Relaxed structures from a DFT study of interstitial H in amorphous InGaZnO4 of low density (5.53 g/cm³)

They can include metastable forms and reference structures, such as a clean host or a free molecule. Learned potentials proposed many of the starting structures, and made any amorphous part.

A periodic cell (24 Ga, 1 H, 24 In, 96 O and 24 Zn atoms, charge +1), relaxed in r2SCAN:
169
Lattice="13.1285 0 0 0 13.1285 0 0 0 13.1285" pbc="T T T"
O 2.865 2.369 0.053
Zn 6.186 3.569 0.061
O 7.755 0.086 0.218
Zn 1.562 0.803 0.235
O 11.845 7.038 0.171
O 1.348 7.595 0.223
In 10.029 6.103 0.442
Zn 0.187 10.768 0.357
In 5.575 9.931 0.548
O 11.534 11.749 0.466
O 0.499 4.256 0.636
Ga 6.036 0.391 0.728
O 3.082 5.418 0.678
O 6.134 7.988 0.681
O 12.981 1.535 0.807
O 3.513 9.622 0.945
O 5.131 11.94 0.957
O 5.948 5.232 1.066
Zn 9.117 8.988 1.06
Zn 0.316 6.135 1.208
Zn 9.268 2.764 1.298
O 10.636 4.324 1.303
O 7.693 10.386 1.278
H 10.905 10.648 1.512
Ga 2.108 8.589 1.602
In 3.179 11.614 1.578
Zn 3.944 1.957 1.788
O 2.627 0.468 2.008
Ga 4.325 5.224 2.019
O 9.056 7.238 1.958
O 0.661 9.805 1.996
O 10.619 9.81 1.954
Zn 0.504 2.723 2.208
O 5.754 1.233 2.341
Zn 12.031 8.618 2.273
In 6.788 6.955 2.363
O 3.926 3.606 2.806
O 12.789 6.941 2.762
O 9.681 2.501 3.094
O 2.36 7.72 3.154
O 4.864 6.48 3.277
In 7.742 10.728 3.328
O 12.771 3.869 3.429
Zn 10.87 4.059 3.396
O 7.229 8.692 3.598
O 2.98 11.018 3.574
Zn 1.826 0.265 3.771
O 7.697 5.742 3.816
O 5.845 11.532 3.801
Ga 5.973 0.284 3.889
O 1.648 2.183 3.925
Zn 1.135 10.348 3.937
In 9.436 6.906 4.172
Ga 3.704 7.517 4.306
O 11.127 8.135 4.321
O 7.753 0.253 4.362
Ga 8.852 1.75 4.502
Ga 12.859 7.361 4.53
Ga 4.381 10.759 4.697
O 9.215 10.887 4.707
O 0.761 12.146 4.663
O 4.559 1.002 4.834
In 3.748 3.038 4.788
Ga 0.539 3.332 4.912
O 10.429 5.21 4.877
Ga 7.109 4.676 5.116
O 0.646 8.863 5.051
O 4.659 8.952 5.058
Zn 10.281 9.477 5.394
O 7.9 3.005 5.451
O 5.349 4.33 5.536
In 6.728 8.681 5.61
O 9.944 0.954 5.764
O 2.042 3.991 5.845
Zn 9.002 12.408 5.797
O 0.038 6.089 5.854
O 8.758 8.034 5.917
O 3.203 6.727 5.967
O 12.46 3.182 6.264
O 4.352 11.636 6.31
Ga 1.743 5.717 6.473
Ga 1.053 12.383 6.475
Ga 4.171 0.453 6.601
O 2.304 0.586 6.707
In 11.402 5.025 6.735
O 6.995 10.514 6.686
O 7.784 5.187 6.806
Zn 0.288 9.477 6.782
O 11.424 9.904 6.882
In 11.431 1.567 7.031
O 4.043 2.473 6.981
O 12.57 12.93 7.182
Ga 8.296 3.444 7.265
Ga 5.288 3.81 7.325
O 1.514 10.835 7.32
O 6.321 7.667 7.391
Zn 2.196 2.393 7.498
O 10.063 3.397 7.654
In 8.376 6.936 7.741
In 4.392 7.101 7.72
Ga 5.653 11.428 7.71
O 9.331 11.924 7.784
O 10.62 6.711 7.856
Zn 11.334 11.663 7.864
O 5.438 0.152 7.953
Ga 8.28 10.368 8.017
O 6.735 2.993 8.128
O 1.587 5.737 8.328
O 4.595 5.133 8.393
Zn 2.886 10.257 8.531
O 0.173 8.63 8.63
In 11.155 8.67 8.568
O 2.993 8.239 8.701
O 0.993 2.576 8.85
O 8.985 8.86 8.791
O 11.954 4.795 9.01
O 4.713 10.523 9.026
O 11.377 1.246 9.094
Zn 5.94 1.604 9.24
Ga 1.435 7.398 9.156
O 7.152 11.146 9.261
O 11.528 10.625 9.537
Zn 8.518 12.658 9.461
O 8.832 6.048 9.681
In 10.802 3.099 9.764
In 0.745 4.395 9.833
Ga 10.738 5.98 9.788
Zn 0.274 10.219 9.958
In 0.125 1.144 10.131
Zn 5.944 9.511 10.076
O 4.441 2.533 10.184
O 1.971 10.927 10.17
O 8.856 2.763 10.307
O 7.101 0.538 10.388
In 4.349 4.632 10.406
O 11.066 7.658 10.556
Zn 5.787 12.175 10.621
O 6.741 7.953 10.664
O 0.796 6.859 10.821
In 8.788 8.022 10.914
O 12.632 3.001 11.057
O 1.921 0.842 11.247
O 2.323 4.472 11.197
In 8.327 4.574 11.232
O 4.182 6.592 11.22
O 9.397 12.396 11.222
Ga 2.463 12.165 11.344
O 6.224 4.668 11.433
O 4.187 12.843 11.395
O 10.552 4.82 11.462
In 11.082 11.104 11.528
O 12.397 12.908 11.454
Ga 3.846 1.571 11.631
In 8.543 1.345 11.835
O 6.264 10.624 11.794
Ga 12.657 7.817 11.857
O 12.764 9.679 11.872
In 6.036 6.664 12.233
Zn 2.578 6.763 12.161
O 9.413 9.618 12.208
O 8.366 6.457 12.379
In 8.112 11.315 12.521
O 5.346 1.823 12.877
In 11.813 3.467 12.886
O 10.443 1.708 12.955
O 8.085 3.157 12.999
Ga 2.179 4.054 12.993
Ga 11.746 0.386 13.102
O 1.77 11.903 13.089

A periodic cell (24 Ga, 1 H, 24 In, 96 O and 24 Zn atoms, charge +1), relaxed in HSE06:
169
Lattice="13.1285 0 0 0 13.1285 0 0 0 13.1285" pbc="T T T"
O 2.839 2.372 0.037
Zn 6.202 3.57 0.057
O 11.844 6.98 0.119
O 7.753 0.083 0.198
Zn 1.569 0.789 0.247
O 1.366 7.59 0.239
Zn 0.192 10.771 0.343
O 11.535 11.754 0.444
In 10.019 6.124 0.482
In 5.583 9.923 0.54
O 0.472 4.253 0.619
Ga 6.048 0.38 0.747
O 3.064 5.386 0.693
O 6.15 7.987 0.688
O 12.989 1.504 0.82
O 3.529 9.625 0.933
O 5.148 11.924 0.963
O 5.944 5.234 1.072
Zn 9.127 9.003 1.069
Zn 0.306 6.15 1.198
Zn 9.282 2.752 1.287
O 10.62 4.33 1.278
O 7.697 10.391 1.287
H 10.916 10.659 1.49
Ga 2.121 8.598 1.596
In 3.199 11.609 1.571
Zn 3.969 1.953 1.77
O 10.636 9.827 1.938
O 2.655 0.454 2.001
Ga 4.322 5.205 2.016
O 9.047 7.25 1.974
O 0.675 9.818 1.986
Zn 0.469 2.73 2.195
Zn 12.061 8.672 2.32
O 5.779 1.21 2.359
In 6.766 6.959 2.379
O 3.952 3.588 2.817
O 12.789 6.964 2.758
O 9.662 2.511 3.096
O 2.37 7.779 3.171
O 4.844 6.476 3.266
In 7.728 10.7 3.334
O 12.754 3.867 3.43
Zn 10.856 4.052 3.405
O 7.204 8.686 3.617
O 3.01 11.002 3.556
Zn 1.821 0.276 3.75
O 7.681 5.761 3.831
O 5.867 11.536 3.821
Ga 5.982 0.286 3.914
O 1.63 2.185 3.91
Zn 1.17 10.335 3.936
In 9.422 6.906 4.188
Ga 3.706 7.52 4.309
O 11.107 8.129 4.317
O 7.747 0.283 4.412
Ga 8.855 1.764 4.515
Ga 12.839 7.355 4.531
Ga 4.395 10.755 4.695
O 9.199 10.89 4.695
O 0.795 12.138 4.658
O 4.568 1.013 4.848
In 3.758 3.038 4.791
Ga 0.536 3.332 4.899
O 10.427 5.223 4.88
O 0.603 8.87 5.045
Ga 7.105 4.684 5.128
O 4.665 8.949 5.061
Zn 10.273 9.483 5.387
O 7.914 3.029 5.456
O 5.351 4.326 5.546
In 6.719 8.675 5.629
O 9.961 0.963 5.757
O 2.042 3.994 5.82
O 0.032 6.083 5.845
Zn 9 12.42 5.788
O 8.742 8.028 5.921
O 3.2 6.722 5.967
O 12.463 3.182 6.258
O 4.362 11.64 6.301
Ga 1.737 5.712 6.461
Ga 1.053 12.377 6.47
Ga 4.169 0.449 6.603
O 2.306 0.574 6.716
In 11.399 5.021 6.73
O 6.982 10.493 6.706
O 7.779 5.196 6.813
Zn 0.276 9.486 6.781
O 11.405 9.891 6.889
In 11.448 1.562 7.012
O 4.039 2.478 6.981
O 12.551 12.914 7.139
Ga 8.294 3.459 7.268
Ga 5.28 3.811 7.333
O 1.51 10.834 7.322
O 6.306 7.643 7.386
Zn 2.193 2.375 7.495
O 10.06 3.409 7.652
In 8.371 6.938 7.744
In 4.383 7.084 7.715
Ga 5.641 11.422 7.713
O 9.318 11.92 7.781
O 10.614 6.706 7.853
Zn 11.326 11.654 7.861
O 5.422 0.144 7.962
Ga 8.275 10.368 8.023
O 6.733 2.995 8.119
O 1.571 5.738 8.313
O 4.592 5.13 8.409
Zn 2.879 10.242 8.546
O 0.161 8.624 8.625
In 11.146 8.666 8.565
O 2.99 8.217 8.693
O 8.982 8.857 8.788
O 1.027 2.577 8.874
O 11.961 4.798 8.997
O 4.715 10.506 9.02
O 11.423 1.279 9.068
Ga 1.424 7.395 9.142
Zn 5.939 1.609 9.238
O 7.15 11.143 9.267
O 11.522 10.62 9.54
Zn 8.506 12.647 9.468
In 10.806 3.104 9.744
O 8.826 6.054 9.676
In 0.749 4.393 9.816
Ga 10.729 5.973 9.767
Zn 0.269 10.204 9.964
Zn 5.96 9.523 10.093
In 0.132 1.169 10.152
O 4.461 2.549 10.228
O 1.965 10.924 10.178
O 8.874 2.754 10.312
O 7.1 0.545 10.392
In 4.362 4.64 10.424
O 11.058 7.65 10.537
Zn 5.79 12.188 10.64
O 6.757 7.968 10.7
O 0.802 6.888 10.816
In 8.797 8.014 10.918
O 12.635 3.017 11.052
O 1.918 0.829 11.242
O 2.314 4.5 11.192
In 8.342 4.566 11.228
O 9.393 12.389 11.226
O 4.204 6.575 11.255
Ga 2.465 12.164 11.342
O 6.247 4.68 11.437
O 10.548 4.79 11.405
O 4.183 12.851 11.401
O 12.382 12.925 11.442
In 11.083 11.117 11.519
Ga 3.839 1.572 11.649
In 8.552 1.342 11.829
Ga 12.629 7.81 11.828
O 6.275 10.638 11.807
O 12.744 9.669 11.868
In 6.057 6.664 12.242
Zn 2.575 6.752 12.16
O 9.408 9.618 12.203
O 8.4 6.446 12.376
In 8.12 11.311 12.531
O 5.309 1.822 12.944
In 11.789 3.502 12.852
O 10.454 1.718 12.95
O 8.088 3.14 12.985
Ga 2.153 4.051 12.981
Ga 11.75 0.393 13.097
O 1.786 11.894 13.088

A periodic cell (24 Ga, 24 In, 96 O and 24 Zn atoms), relaxed in r2SCAN:
168
Lattice="13.1285 0 0 0 13.1285 0 0 0 13.1285" pbc="T T T"
O 1.671 11.812 0.041
Ga 11.544 0.296 0.076
O 2.821 2.278 0.119
Zn 6.181 3.562 0.118
O 7.713 0.13 0.17
O 1.261 7.597 0.26
Zn 1.491 0.724 0.352
Zn 0.021 10.692 0.35
O 11.228 11.549 0.431
In 5.588 9.906 0.515
Ga 6.021 0.391 0.748
O 0.447 4.044 0.733
O 2.838 5.376 0.829
In 10.058 6.5 0.801
O 6.122 7.996 0.78
Zn 9.826 10.005 0.817
O 3.491 9.611 0.89
O 10.811 8.463 1.006
O 5.184 11.887 1.015
O 12.894 1 1.128
O 5.831 5.214 1.105
Zn 9.359 2.836 1.249
O 8.01 10.581 1.199
O 10.605 4.446 1.312
Zn 0.499 6.013 1.314
Ga 2.078 8.624 1.577
In 3.194 11.59 1.573
Zn 3.91 1.93 1.87
Zn 13.001 2.593 2.041
O 0.564 9.779 2.029
O 2.636 0.419 2.072
Ga 4.215 5.177 2.061
Zn 12.123 8.54 2.34
O 5.731 1.217 2.366
O 8.788 6.521 2.404
In 6.728 6.954 2.5
O 12.746 6.723 2.816
O 3.891 3.561 2.878
O 9.63 2.625 3.105
O 2.303 7.793 3.152
O 4.747 6.469 3.264
In 7.759 10.781 3.259
Zn 10.832 4.186 3.387
O 12.691 3.607 3.513
O 7.233 8.813 3.531
O 3.023 10.943 3.552
Zn 1.801 0.194 3.793
O 5.891 11.583 3.812
Ga 5.998 0.327 3.942
Zn 1.196 10.278 3.975
O 11.101 8.216 4.185
In 9.366 6.93 4.349
Ga 3.641 7.535 4.311
O 7.768 0.376 4.423
O 1.808 1.948 4.479
Ga 8.847 1.894 4.544
Ga 12.784 7.322 4.543
O 9.342 10.997 4.539
O 7.233 6.365 4.561
Ga 4.451 10.734 4.667
O 0.831 12.049 4.75
O 4.617 1.007 4.938
In 3.67 3.012 4.89
O 10.422 5.253 4.944
Ga 0.593 3.229 4.966
O 0.605 8.812 5.043
O 4.691 8.925 4.992
Ga 6.979 4.803 5.383
Zn 10.295 9.556 5.35
O 7.91 3.176 5.496
In 6.735 8.532 5.534
O 2.025 4.26 5.565
O 5.239 4.315 5.682
Zn 9.053 12.471 5.712
O 9.956 1.051 5.776
O 13.077 6.206 5.984
O 3.151 6.856 6.019
O 8.823 8.187 6.023
O 12.519 3.204 6.348
O 4.381 11.56 6.304
Ga 1.695 5.791 6.46
Ga 4.197 0.365 6.641
O 7.006 10.45 6.601
Ga 1.082 12.312 6.561
In 11.419 5.005 6.787
Zn 0.299 9.392 6.793
O 11.44 9.864 6.856
O 2.397 0.346 7.095
In 11.467 1.58 7.062
O 3.944 2.434 7.083
O 7.681 5.178 7.091
O 12.568 12.923 7.149
Ga 8.256 3.431 7.379
Ga 5.196 3.751 7.447
O 6.293 7.734 7.445
O 1.5 10.736 7.382
O 10.042 3.382 7.685
In 4.39 7.066 7.743
Ga 5.71 11.356 7.673
O 9.325 11.913 7.698
In 8.325 6.996 7.823
Zn 11.331 11.641 7.786
Zn 2.305 2.093 7.912
O 10.562 6.702 7.859
Ga 8.319 10.315 7.904
O 5.478 0.082 7.971
O 6.668 2.877 8.128
O 1.635 5.723 8.329
O 4.589 5.123 8.504
O 0.171 8.554 8.638
In 11.149 8.655 8.568
Zn 2.9 10.259 8.598
O 3.047 8.238 8.783
O 9.009 8.876 8.817
O 0.941 2.542 8.973
O 11.967 4.809 8.973
O 11.382 1.25 9.14
O 4.726 10.614 9.103
Ga 1.479 7.377 9.169
O 7.187 11.046 9.183
Zn 5.904 1.552 9.303
Zn 8.415 12.638 9.384
O 11.601 10.63 9.456
Ga 10.691 5.992 9.721
O 8.771 6.135 9.739
In 10.728 3.091 9.769
In 0.731 4.419 9.845
Zn 5.999 9.483 10.049
Zn 0.29 10.095 10.002
O 4.365 2.492 10.227
O 1.958 10.877 10.239
In 0.027 1.186 10.316
O 8.725 2.772 10.256
O 6.978 0.412 10.421
In 4.329 4.617 10.512
Zn 5.544 12.11 10.487
O 11.083 7.628 10.563
O 0.857 6.821 10.825
O 6.744 7.954 10.762
In 8.813 8.019 10.996
O 12.599 3.09 11.141
O 9.375 12.538 11.101
O 10.441 4.73 11.186
O 1.826 0.801 11.343
O 2.291 4.423 11.279
In 8.311 4.62 11.299
O 4.162 6.546 11.382
In 11.024 11.166 11.357
Ga 2.357 12.125 11.436
O 6.215 4.687 11.49
O 4.087 12.805 11.519
O 12.335 12.868 11.59
Ga 3.802 1.536 11.708
In 8.513 1.389 11.81
O 6.161 10.631 11.755
Ga 12.643 7.693 11.906
O 12.711 9.574 11.866
O 9.373 9.854 11.9
Zn 2.496 6.71 12.198
In 6.053 6.669 12.329
In 7.988 11.44 12.31
O 8.476 6.496 12.496
In 11.755 4.111 12.729
O 5.315 1.826 12.91
O 10.379 1.697 12.996
O 8.068 3.19 12.997
O 12.042 6.287 12.963
Ga 2.107 3.941 13.058

A periodic cell (24 Ga, 24 In, 96 O and 24 Zn atoms), relaxed in HSE06:
168
Lattice="13.1285 0 0 0 13.1285 0 0 0 13.1285" pbc="T T T"
O 1.69 11.803 0.046
O 7.689 0.11 0.122
Ga 11.54 0.271 0.09
O 2.798 2.299 0.115
Zn 6.21 3.556 0.119
O 1.333 7.555 0.289
Zn 0.04 10.681 0.333
Zn 1.486 0.718 0.368
O 11.251 11.527 0.418
In 5.619 9.903 0.508
O 0.458 4.113 0.748
Ga 6.034 0.372 0.767
In 10.002 6.533 0.819
O 6.121 7.99 0.797
Zn 9.852 10.057 0.83
O 3.533 9.637 0.862
O 2.818 5.306 0.998
O 5.197 11.871 1.017
O 12.883 1 1.124
O 5.836 5.196 1.121
Zn 9.415 2.834 1.208
O 10.705 8.473 1.173
O 7.998 10.59 1.199
O 10.624 4.466 1.267
Ga 2.145 8.648 1.538
In 3.22 11.597 1.567
Zn 1.028 6.032 1.673
Zn 3.946 1.918 1.855
Zn 12.954 2.652 1.954
O 0.604 9.743 2
O 2.649 0.413 2.069
Ga 4.276 5.121 2.132
Zn 12.215 8.419 2.242
O 5.754 1.176 2.386
O 8.763 6.476 2.434
In 6.729 6.952 2.518
O 3.953 3.505 2.929
O 12.833 6.671 2.853
O 2.368 7.649 3.033
O 9.592 2.66 3.093
O 4.791 6.424 3.319
In 7.743 10.75 3.252
Zn 10.83 4.181 3.374
O 12.667 3.538 3.52
O 7.196 8.805 3.535
O 3.035 10.886 3.515
Zn 1.787 0.222 3.778
O 5.903 11.577 3.833
Zn 1.178 10.295 3.943
Ga 6.009 0.32 3.971
O 11.097 8.153 4.207
Ga 3.641 7.503 4.3
In 9.364 6.894 4.369
O 7.768 0.406 4.456
Ga 8.847 1.921 4.543
O 9.326 10.995 4.512
O 1.816 1.928 4.555
O 7.239 6.358 4.583
Ga 12.762 7.321 4.566
Ga 4.45 10.716 4.656
O 0.855 12.049 4.741
In 3.666 2.994 4.926
O 10.433 5.235 4.949
O 4.627 0.998 4.965
Ga 0.584 3.212 4.962
O 0.644 8.795 5.004
O 4.673 8.904 4.969
Zn 10.284 9.541 5.301
Ga 6.962 4.804 5.404
O 7.91 3.19 5.51
O 2.01 4.283 5.5
In 6.716 8.509 5.531
O 5.231 4.309 5.709
Zn 9.066 12.49 5.677
O 9.977 1.073 5.756
O 13.067 6.219 6.01
O 3.138 6.847 6.011
O 8.801 8.181 6.011
O 4.364 11.542 6.293
O 12.538 3.206 6.372
Ga 1.682 5.778 6.446
Ga 4.182 0.339 6.642
O 6.965 10.419 6.6
Ga 1.06 12.318 6.556
Zn 0.294 9.402 6.747
In 11.419 4.999 6.787
O 11.432 9.861 6.815
O 2.39 0.325 7.108
In 11.463 1.594 7.061
O 3.929 2.442 7.102
O 7.67 5.179 7.107
O 12.533 12.926 7.104
Ga 8.252 3.441 7.385
O 6.264 7.705 7.427
O 1.461 10.748 7.396
Ga 5.184 3.753 7.469
O 10.036 3.389 7.696
In 4.369 7.05 7.73
Ga 5.685 11.34 7.671
O 9.301 11.905 7.664
O 10.538 6.695 7.835
In 8.306 6.999 7.814
Zn 11.31 11.633 7.753
Zn 2.299 2.05 7.937
Ga 8.295 10.314 7.875
O 5.449 0.065 7.976
O 6.662 2.885 8.134
O 1.625 5.72 8.317
O 4.574 5.126 8.526
In 11.122 8.661 8.511
O 0.143 8.56 8.594
Zn 2.881 10.255 8.605
O 3.027 8.222 8.76
O 8.991 8.88 8.784
O 11.972 4.83 8.968
O 11.44 1.314 9.139
O 1 2.552 9.055
Ga 1.443 7.385 9.115
O 4.712 10.606 9.101
O 7.169 11.042 9.159
Zn 5.889 1.556 9.296
O 11.575 10.632 9.43
Zn 8.388 12.625 9.367
Ga 10.665 6.006 9.685
O 8.751 6.154 9.732
In 10.739 3.119 9.779
In 0.735 4.432 9.838
Zn 0.27 10.121 9.944
Zn 5.997 9.496 10.056
O 1.939 10.883 10.244
O 4.372 2.518 10.28
O 8.752 2.772 10.272
O 6.971 0.422 10.404
In 0.02 1.244 10.385
In 4.344 4.634 10.535
O 11.054 7.663 10.482
Zn 5.54 12.118 10.492
O 0.83 6.875 10.789
O 6.745 7.977 10.79
In 8.807 8.022 10.983
O 9.358 12.508 11.071
O 12.605 3.164 11.179
O 10.439 4.759 11.154
O 2.281 4.516 11.314
In 8.322 4.618 11.303
In 11.018 11.173 11.332
O 1.811 0.795 11.371
O 4.177 6.534 11.433
Ga 2.349 12.129 11.436
O 6.23 4.705 11.5
O 4.074 12.818 11.509
O 12.311 12.88 11.583
Ga 3.799 1.541 11.738
In 8.52 1.374 11.8
Ga 12.575 7.729 11.809
O 12.697 9.589 11.839
O 6.17 10.643 11.757
O 9.388 9.845 11.905
Zn 2.454 6.751 12.102
In 6.073 6.675 12.342
In 8.001 11.423 12.303
O 8.463 6.506 12.485
In 11.842 4.358 12.707
O 11.898 6.445 12.896
O 10.303 1.579 13.031
O 5.277 1.822 12.986
O 8.079 3.183 12.973
Ga 2.098 3.961 13.068

A periodic cell (24 Ga, 1 H, 24 In, 96 O and 24 Zn atoms, charge +1), relaxed in r2SCAN:
169
Lattice="13.1285 0 0 0 13.1285 0 0 0 13.1285" pbc="T T T"
Ga 11.525 0.32 0.042
O 5.207 1.898 0
O 7.745 0.184 0.163
Zn 6.211 3.616 0.175
O 1.345 7.527 0.311
Zn 0.051 10.73 0.259
O 11.202 11.582 0.386
In 5.594 9.931 0.5
Zn 1.427 0.72 0.62
O 0.419 4.036 0.702
O 2.946 5.202 0.7
Ga 6.094 0.414 0.838
In 10.034 6.496 0.789
O 6.075 8.005 0.768
O 3.475 9.702 0.795
Zn 9.839 10.009 0.79
O 10.786 8.449 1.036
O 5.237 11.923 1.032
O 12.788 1.034 1.183
Zn 9.345 2.868 1.223
O 5.855 5.229 1.173
Zn 0.374 6.014 1.236
O 8.011 10.592 1.173
O 10.634 4.446 1.303
Ga 2.082 8.697 1.52
In 3.216 11.661 1.48
O 0.572 9.849 1.934
Zn 4.011 1.899 1.953
O 2.693 0.473 2.129
Zn 12.905 2.648 2.062
Ga 4.197 5.115 2.058
Zn 12.171 8.584 2.298
O 8.746 6.462 2.384
O 5.833 1.227 2.456
In 6.676 6.937 2.479
O 12.905 6.824 2.819
O 3.871 3.522 2.912
O 9.581 2.626 3.07
O 4.605 6.508 3.193
In 7.771 10.751 3.236
O 2.379 8.335 3.264
Zn 10.771 4.173 3.396
O 7.239 8.785 3.509
O 3.083 11.179 3.523
O 12.622 3.56 3.602
O 5.934 11.577 3.838
Zn 2.036 0.05 3.97
Ga 5.991 0.307 4.026
Zn 1.379 10.167 3.99
O 11.057 8.186 4.143
In 9.303 6.924 4.32
Ga 3.628 7.593 4.317
O 7.742 0.384 4.514
Ga 8.805 1.901 4.517
O 7.141 6.356 4.527
O 9.338 10.997 4.522
O 1.797 1.852 4.576
Ga 12.722 7.343 4.563
Ga 4.462 10.774 4.662
O 10.391 5.258 4.933
O 4.545 0.971 4.958
In 3.604 2.98 4.96
Ga 0.598 3.168 4.996
O 4.698 8.968 4.995
O 1.022 11.913 4.957
O 0.526 8.832 5.086
Zn 10.292 9.546 5.309
Ga 6.903 4.8 5.365
O 7.873 3.189 5.462
O 1.994 4.303 5.463
In 6.721 8.553 5.522
O 9.972 1.043 5.681
O 5.18 4.27 5.701
Zn 9.023 12.464 5.705
O 13.042 6.194 5.969
O 3.126 6.879 5.995
O 8.797 8.176 5.996
O 4.355 11.564 6.319
Ga 1.672 5.798 6.424
O 12.626 3.186 6.49
O 7.001 10.461 6.596
Ga 4.161 0.394 6.699
Ga 1.118 12.322 6.741
In 11.403 5.021 6.763
Zn 0.285 9.45 6.806
O 11.396 9.883 6.838
In 11.41 1.571 6.989
O 7.656 5.201 7.044
O 3.895 2.379 7.232
O 12.566 12.966 7.199
Ga 8.236 3.466 7.329
O 2.451 0.268 7.375
O 6.268 7.749 7.433
Ga 5.144 3.704 7.466
O 10.027 3.391 7.619
In 4.374 7.054 7.723
O 1.315 10.768 7.735
Ga 5.704 11.363 7.661
Zn 11.308 11.656 7.744
O 9.308 11.942 7.684
O 10.527 6.706 7.84
In 8.292 7.008 7.802
O 5.531 0.088 7.947
H 0.649 2.856 7.858
Ga 8.321 10.327 7.888
O 6.678 2.913 8.129
O 1.629 5.755 8.294
O 4.593 5.121 8.501
In 11.126 8.665 8.538
O 0.122 8.512 8.616
Zn 2.915 10.242 8.717
Zn 2.73 1.672 8.765
O 1.03 2.712 8.754
O 3.048 8.24 8.767
O 8.995 8.878 8.8
O 11.937 4.822 8.944
O 11.324 1.3 9.08
O 4.735 10.679 9.135
Zn 6.012 1.525 9.242
Ga 1.471 7.402 9.152
O 7.203 11.041 9.183
O 11.601 10.656 9.422
Zn 8.4 12.62 9.399
In 10.681 3.13 9.71
Ga 10.65 6.003 9.686
O 8.737 6.13 9.719
In 0.699 4.543 9.85
Zn 0.336 10.207 9.801
Zn 6.021 9.52 10.049
In 13.062 1.16 10.187
O 4.318 2.425 10.177
O 8.687 2.787 10.219
O 1.89 0.636 10.372
O 6.947 0.404 10.472
In 4.315 4.634 10.493
O 11.04 7.63 10.537
O 2.035 10.642 10.457
Zn 5.485 12.12 10.524
O 0.829 6.79 10.801
O 6.732 7.972 10.754
In 8.796 8.037 10.982
O 12.649 3.087 11.053
O 9.398 12.567 11.093
O 2.293 4.396 11.208
O 10.426 4.72 11.159
In 8.278 4.634 11.27
O 4.158 6.566 11.341
In 11.05 11.15 11.338
Ga 2.296 12.195 11.296
O 6.172 4.67 11.517
O 4.034 12.84 11.595
O 12.365 12.9 11.581
In 8.543 1.41 11.779
Ga 3.928 1.544 11.763
Ga 12.576 7.706 11.815
O 12.681 9.575 11.838
O 6.171 10.67 11.755
O 9.369 9.87 11.878
Zn 2.523 6.678 12.215
In 6.032 6.693 12.308
In 8.004 11.473 12.305
O 8.455 6.496 12.474
In 11.722 4.038 12.681
O 10.424 1.787 12.92
O 2.556 2.093 12.93
O 12.024 6.292 12.914
O 8.061 3.197 12.969
Ga 2.055 3.852 12.972
O 1.643 12.003 13.078
